Relaxed structures: Pnma NdRhO3(001) on Fd-3m Si(100)

2 cells of NdRhO3(001) on 6 of Si(100), with [010] along [011]; the film is strained by −1.1% and −1.1% in the plane and +1.6% along its normal. The learned potential PET-MAD placed the film on the substrate, for up to three pairs of terminations. DFT then relaxed up to 6 Å on each side of the interface, with the rest of the substrate held and the rest of the film rigid, and the same atoms of each slab alone.

The interface (12 H, 36 Nd, 108 O, 36 Rh and 102 Si atoms), relaxed in r2SCAN+rVV10:
294
Lattice="7.6806 0 0 0 11.5209 0 0 0 61.44" pbc="T T F"
H 1.923 1.66 6.556
H 5.763 1.66 6.556
H 1.923 5.5 6.556
H 5.763 5.5 6.556
H 1.923 9.34 6.556
H 5.763 9.34 6.556
H 1.915 3.691 7.706
H 5.755 3.691 7.706
H 1.915 7.531 7.706
H 5.755 7.531 7.706
H 1.915 11.371 7.706
H 5.755 11.371 7.706
Si 1.92 2.223 7.93
Si 5.76 2.223 7.93
Si 1.92 6.063 7.93
Si 5.76 6.063 7.93
Si 1.92 9.904 7.93
Si 5.76 9.904 7.93
Si 3.839 1.896 9.221
Si 7.679 1.896 9.221
Si 3.839 5.736 9.221
Si 7.679 5.736 9.221
Si 3.839 9.576 9.221
Si 7.679 9.576 9.221
Si 0 3.818 10.577
Si 3.841 3.818 10.577
Si 0 7.658 10.577
Si 3.841 7.658 10.577
Si 0 11.498 10.577
Si 3.841 11.498 10.577
Si 1.92 0.002 11.933
Si 5.76 0.002 11.933
Si 1.92 3.842 11.933
Si 5.76 3.842 11.933
Si 1.92 7.683 11.933
Si 5.76 7.683 11.933
Si 1.92 1.92 13.288
Si 5.76 1.92 13.288
Si 1.92 5.76 13.288
Si 5.76 5.76 13.288
Si 1.92 9.601 13.288
Si 5.76 9.601 13.288
Si 0 1.92 14.646
Si 3.84 1.92 14.646
Si 0 5.76 14.646
Si 3.84 5.76 14.646
Si 0 9.601 14.646
Si 3.84 9.601 14.646
Si 0 0 16.003
Si 3.84 0 16.003
Si 0 3.84 16.003
Si 3.84 3.84 16.003
Si 0 7.681 16.003
Si 3.84 7.681 16.003
Si 1.92 0 17.361
Si 5.76 0 17.361
Si 1.92 3.84 17.361
Si 5.76 3.84 17.361
Si 1.92 7.681 17.361
Si 5.76 7.681 17.361
Si 1.92 1.92 18.719
Si 5.76 1.92 18.719
Si 1.92 5.76 18.719
Si 5.76 5.76 18.719
Si 1.92 9.601 18.719
Si 5.76 9.601 18.719
Si 0 1.92 20.077
Si 3.84 1.92 20.077
Si 0 5.76 20.077
Si 3.84 5.76 20.077
Si 0 9.601 20.077
Si 3.84 9.601 20.077
Si 0 0 21.434
Si 3.84 0 21.434
Si 0 3.84 21.434
Si 3.84 3.84 21.434
Si 0 7.681 21.434
Si 3.84 7.681 21.434
Si 1.92 0 22.792
Si 5.76 0 22.792
Si 1.92 3.84 22.792
Si 5.76 3.84 22.792
Si 1.92 7.681 22.792
Si 5.76 7.681 22.792
Si 1.92 1.92 24.15
Si 5.76 1.92 24.15
Si 1.92 5.76 24.15
Si 5.76 5.76 24.15
Si 1.92 9.601 24.15
Si 5.76 9.601 24.15
Si 0.012 9.669 25.435
Si 0.003 1.906 25.528
Si 7.673 5.704 25.464
Si 3.833 9.609 25.515
Si 3.828 1.901 25.599
Si 3.839 5.723 25.556
Si 7.659 7.711 26.626
Si 7.624 3.825 26.894
Si 3.757 7.693 26.856
Si 0.07 11.494 26.9
Si 3.832 3.829 27.014
Si 3.869 11.453 26.984
Si 5.787 7.724 27.987
Si 1.759 7.738 28.108
Si 1.827 3.937 28.316
Si 5.857 11.403 28.285
Si 5.78 3.767 28.421
Si 1.945 11.404 28.395
Si 6.241 5.91 29.302
Si 1.022 5.942 29.371
Si 1.81 1.958 29.554
Si 1.131 9.412 29.637
Si 6.253 9.376 29.562
Si 6.218 1.725 29.746
O 0.216 1.574 30.196
O 2.898 2.097 30.817
O 5.663 6.362 30.813
O 5.568 0.855 31.024
O 1.314 6.381 30.954
O 3.521 8.047 31.311
Rh 5.467 8.433 31.633
Rh 1.573 8.443 31.723
Rh 1.059 2.721 31.807
Rh 5.241 2.746 31.773
Nd 3.411 5.884 32.138
Nd 7.288 10.892 32.091
Nd 7.229 5.126 32.166
Nd 3.521 0.19 32.262
O 7.347 8.554 32.448
O 6.993 2.868 32.711
O 1.919 10.114 32.86
O 5.083 10.062 32.852
O 1.899 4.181 33.029
O 4.848 4.321 32.993
O 5.015 7.053 33.633
O 1.863 1.223 33.7
O 1.896 7.041 33.673
O 4.926 1.221 33.816
O 7.268 5.581 34.314
O 7.271 11.273 34.263
Nd 3.383 2.859 34.596
Nd 3.454 8.544 34.603
Nd 7.29 7.857 34.73
Rh 1.536 5.329 34.764
Rh 5.31 5.356 34.755
Rh 5.322 11.039 34.784
Rh 1.55 11.062 34.758
Nd 7.24 2.029 34.874
O 3.425 5.12 35.341
O 3.433 10.785 35.349
O 1.116 3.546 35.759
O 5.708 3.565 35.764
O 1.132 9.274 35.755
O 5.743 9.253 35.759
O 1.142 0.635 36.443
O 5.711 0.633 36.447
O 5.712 6.414 36.446
O 1.134 6.421 36.451
O 3.423 2.252 36.853
O 3.423 8.012 36.853
Nd 7.255 4.873 37.328
Nd 7.255 10.634 37.328
Rh 1.514 2.397 37.448
Rh 5.357 2.395 37.447
Rh 1.514 8.157 37.448
Rh 5.357 8.155 37.447
Nd 3.457 5.678 37.563
Nd 3.457 11.438 37.563
O 7.289 2.54 38.044
O 7.289 8.301 38.044
O 4.999 4.114 38.485
O 1.883 4.175 38.454
O 1.883 9.935 38.454
O 4.999 9.874 38.485
O 5.003 1.234 39.124
O 5.003 6.995 39.124
O 1.886 1.291 39.154
O 1.886 7.051 39.154
O 7.289 5.413 39.565
O 7.289 11.174 39.565
Nd 3.457 2.799 40.045
Nd 3.457 8.559 40.045
Rh 1.516 5.275 40.16
Rh 5.354 5.277 40.159
Rh 1.516 11.036 40.16
Rh 5.354 11.038 40.159
Nd 7.256 1.99 40.276
Nd 7.256 7.751 40.276
O 3.423 5.132 40.755
O 3.423 10.892 40.755
O 1.142 3.501 41.167
O 5.713 3.561 41.202
O 1.142 9.261 41.167
O 5.713 9.322 41.202
O 5.71 0.681 41.833
O 5.71 6.442 41.833
O 1.14 0.625 41.866
O 1.14 6.385 41.866
O 3.423 2.252 42.28
O 3.423 8.012 42.28
Nd 7.255 4.873 42.755
Nd 7.255 10.634 42.755
Rh 1.514 2.397 42.875
Rh 5.357 2.395 42.873
Rh 1.514 8.157 42.875
Rh 5.357 8.155 42.873
Nd 3.457 5.678 42.99
Nd 3.457 11.438 42.99
O 7.289 2.54 43.471
O 7.289 8.301 43.471
O 4.999 4.114 43.912
O 1.883 4.175 43.88
O 1.883 9.935 43.88
O 4.999 9.874 43.912
O 5.003 1.234 44.55
O 1.886 1.291 44.58
O 5.003 6.995 44.55
O 1.886 7.051 44.58
O 7.289 5.413 44.991
O 7.289 11.174 44.991
Nd 3.457 2.799 45.471
Nd 3.457 8.559 45.471
Rh 1.516 5.275 45.586
Rh 5.354 5.277 45.585
Rh 1.516 11.036 45.586
Rh 5.354 11.038 45.585
Nd 7.256 1.99 45.702
Nd 7.256 7.751 45.702
O 3.423 5.132 46.181
O 3.423 10.892 46.181
O 1.142 3.501 46.594
O 5.713 3.561 46.629
O 1.142 9.261 46.594
O 5.713 9.322 46.629
O 1.14 0.625 47.293
O 5.71 0.681 47.259
O 1.14 6.385 47.293
O 5.71 6.442 47.259
O 3.423 2.252 47.706
O 3.423 8.012 47.706
Nd 7.255 4.873 48.181
Nd 7.255 10.634 48.181
Rh 1.514 2.397 48.301
Rh 5.357 2.395 48.3
Rh 1.514 8.157 48.301
Rh 5.357 8.155 48.3
Nd 3.457 5.678 48.416
Nd 3.457 11.438 48.416
O 7.289 2.54 48.897
O 7.289 8.301 48.897
O 4.999 4.114 49.338
O 1.883 4.175 49.307
O 1.883 9.935 49.307
O 4.999 9.874 49.338
O 1.899 1.285 50.003
O 4.999 1.271 49.999
O 1.899 7.045 50.003
O 4.999 7.031 49.999
O 7.286 5.425 50.455
O 7.286 11.186 50.455
Nd 3.446 2.729 51.04
Nd 3.446 8.489 51.04
Rh 1.525 5.288 51.057
Rh 5.368 5.282 51.066
Rh 1.525 11.049 51.057
Rh 5.368 11.042 51.066
Nd 7.285 1.969 51.175
Nd 7.285 7.729 51.175
O 3.446 5.089 51.657
O 3.446 10.85 51.657
O 1.154 3.553 52.017
O 5.756 3.562 52.042
O 1.154 9.313 52.017
O 5.756 9.323 52.042
O 1.177 0.668 52.767
O 5.698 0.672 52.766
O 1.177 6.428 52.767
O 5.698 6.432 52.766
O 3.436 2.179 53.468
O 3.436 7.94 53.468
Rh 1.482 2.553 53.732
Rh 5.391 2.552 53.737
Rh 1.482 8.313 53.732
Rh 5.391 8.312 53.737
Nd 7.277 4.955 53.909
Nd 3.435 5.477 53.941
Nd 7.277 10.716 53.909
Nd 3.435 11.237 53.941
O 7.278 2.435 54.289
O 7.278 8.196 54.289
O 1.673 4.246 54.757
O 5.198 4.244 54.76
O 1.673 10.007 54.757
O 5.198 10.005 54.76

The strained slab of Pnma NdRhO3(001) alone (36 Nd, 108 O and 36 Rh atoms), relaxed in r2SCAN+rVV10:
180
Lattice="7.6806 0 0 0 11.5209 0 0 0 38.4" pbc="T T F"
O 1.297 0.42 7.495
O 5.465 0.42 7.494
O 1.264 6.162 7.539
O 5.493 6.162 7.538
O 3.382 2.175 7.845
O 3.38 7.879 7.893
Nd 7.22 4.893 8.313
Nd 7.221 10.731 8.286
Nd 3.378 5.555 8.374
Nd 3.38 11.35 8.402
Rh 1.505 2.148 8.474
Rh 5.259 2.149 8.471
Rh 1.487 7.897 8.504
Rh 5.272 7.899 8.499
O 7.221 8.361 8.792
O 7.222 2.518 8.906
O 4.908 4.025 9.449
O 1.854 9.789 9.443
O 4.91 9.791 9.438
O 1.856 4.024 9.452
O 1.849 1.219 10.19
O 4.926 1.222 10.188
O 1.859 6.976 10.209
O 4.937 6.991 10.217
O 7.227 5.461 10.497
O 7.226 11.2 10.496
Nd 3.384 2.809 10.991
Nd 3.386 8.573 10.99
Rh 1.469 5.222 11.107
Rh 5.302 5.224 11.099
Rh 1.467 10.981 11.1
Rh 5.303 10.982 11.092
Nd 7.228 1.971 11.217
Nd 7.23 7.754 11.169
O 3.386 5.057 11.729
O 3.386 10.827 11.721
O 1.058 9.262 12.149
O 1.056 3.503 12.155
O 5.711 3.506 12.154
O 5.712 9.265 12.15
O 1.062 0.621 12.787
O 5.704 0.617 12.779
O 1.053 6.389 12.782
O 5.711 6.383 12.778
O 3.385 2.214 13.232
O 3.385 7.974 13.232
Nd 7.217 4.835 13.707
Nd 7.217 10.596 13.707
Rh 1.476 2.359 13.827
Rh 5.319 2.357 13.825
Rh 1.476 8.12 13.827
Rh 5.319 8.118 13.825
Nd 3.419 5.64 13.942
Nd 3.419 11.401 13.942
O 7.251 2.503 14.423
O 7.251 8.263 14.423
O 1.845 4.137 14.832
O 1.845 9.898 14.832
O 4.96 4.076 14.864
O 4.96 9.836 14.864
O 4.964 1.197 15.502
O 1.848 1.253 15.532
O 1.848 7.013 15.532
O 4.964 6.957 15.502
O 7.251 5.376 15.943
O 7.251 11.136 15.943
Nd 3.419 2.761 16.423
Nd 3.419 8.521 16.423
Rh 1.477 5.238 16.538
Rh 5.316 5.24 16.537
Rh 1.477 10.998 16.538
Rh 5.316 11 16.537
Nd 7.218 1.953 16.654
Nd 7.218 7.713 16.654
O 3.385 5.094 17.133
O 3.385 10.854 17.133
O 1.104 3.463 17.546
O 1.104 9.224 17.546
O 5.675 3.524 17.581
O 5.675 9.284 17.581
O 1.102 0.587 18.245
O 5.672 0.644 18.211
O 1.102 6.347 18.245
O 5.672 6.404 18.211
O 3.385 2.214 18.658
O 3.385 7.974 18.658
Nd 7.217 4.835 19.133
Nd 7.217 10.596 19.133
Rh 1.476 2.359 19.253
Rh 5.319 2.357 19.252
Rh 1.476 8.12 19.253
Rh 5.319 8.118 19.252
Nd 3.419 5.64 19.368
Nd 3.419 11.401 19.368
O 7.251 2.503 19.849
O 7.251 8.263 19.849
O 1.845 4.137 20.259
O 4.96 4.076 20.29
O 4.96 9.836 20.29
O 1.845 9.898 20.259
O 4.964 1.197 20.928
O 4.964 6.957 20.928
O 1.848 1.253 20.959
O 1.848 7.013 20.959
O 7.251 5.376 21.369
O 7.251 11.136 21.369
Nd 3.419 2.761 21.85
Nd 3.419 8.521 21.85
Rh 1.477 5.238 21.965
Rh 5.316 5.24 21.963
Rh 1.477 10.998 21.965
Rh 5.316 11 21.963
Nd 7.218 1.953 22.081
Nd 7.218 7.713 22.081
O 3.385 5.094 22.56
O 3.385 10.854 22.56
O 1.104 3.463 22.972
O 5.675 3.524 23.007
O 1.104 9.224 22.972
O 5.675 9.284 23.007
O 5.672 0.644 23.638
O 5.672 6.404 23.638
O 1.102 0.587 23.671
O 1.102 6.347 23.671
O 3.385 2.214 24.084
O 3.385 7.974 24.084
Nd 7.217 4.835 24.559
Nd 7.217 10.596 24.559
Rh 1.476 2.359 24.68
Rh 5.319 2.357 24.678
Rh 1.476 8.12 24.68
Rh 5.319 8.118 24.678
Nd 3.419 5.64 24.795
Nd 3.419 11.401 24.795
O 7.251 2.503 25.275
O 7.251 8.263 25.275
O 1.845 4.137 25.685
O 4.96 4.076 25.717
O 4.96 9.836 25.717
O 1.845 9.898 25.685
O 1.86 1.247 26.381
O 4.96 1.233 26.378
O 1.86 7.007 26.381
O 4.96 6.994 26.378
O 7.247 5.388 26.833
O 7.247 11.148 26.833
Nd 3.408 2.691 27.418
Rh 5.33 5.244 27.444
Rh 1.487 5.251 27.436
Nd 3.408 8.451 27.418
Rh 1.487 11.011 27.436
Rh 5.33 11.004 27.444
Nd 7.247 1.931 27.553
Nd 7.247 7.691 27.553
O 3.408 5.052 28.035
O 3.408 10.812 28.035
O 1.116 3.515 28.396
O 5.718 3.525 28.421
O 1.116 9.275 28.396
O 5.718 9.285 28.421
O 1.139 0.63 29.146
O 5.66 0.634 29.145
O 1.139 6.391 29.146
O 5.66 6.394 29.145
O 3.397 2.142 29.846
O 3.397 7.902 29.846
Rh 1.443 2.515 30.11
Rh 5.353 2.514 30.116
Rh 1.443 8.276 30.11
Rh 5.353 8.275 30.116
Nd 7.239 4.918 30.287
Nd 3.397 5.439 30.32
Nd 7.239 10.678 30.287
Nd 3.397 11.199 30.32
O 7.24 2.398 30.667
O 7.24 8.158 30.667
O 1.634 4.209 31.135
O 5.16 4.207 31.138
O 1.634 9.969 31.135
O 5.16 9.967 31.138
